Relaxed surfaces of CsSiC3 (P-3m1)

Miller indices refer to the conventional cell with roughly a = 4.3 Å, c = 11.8 Å. A slab's termination, or an adsorbate's site, needn't be the most stable one. Unless it was free, the lattice is the bulk crystal's, which may come from another functional.

A (0001) slab (6 C, 2 Cs and 2 Si atoms), relaxed in r2SCAN with the first 3 atoms held:
10
Lattice="4.26 0 0 -2.13 3.6893 0 0 0 25.3292" pbc="T T F"
Cs 0 0 11.341
Si 2.13 1.23 13.953
Si 0 2.46 14.527
C 1.42 0 8.153
C 2.84 0 8.153
C -0.71 1.23 8.153
C 0.71 1.23 8.153
C -1.42 2.46 8.153
C 1.42 2.46 8.153
Cs 0 0 17.074
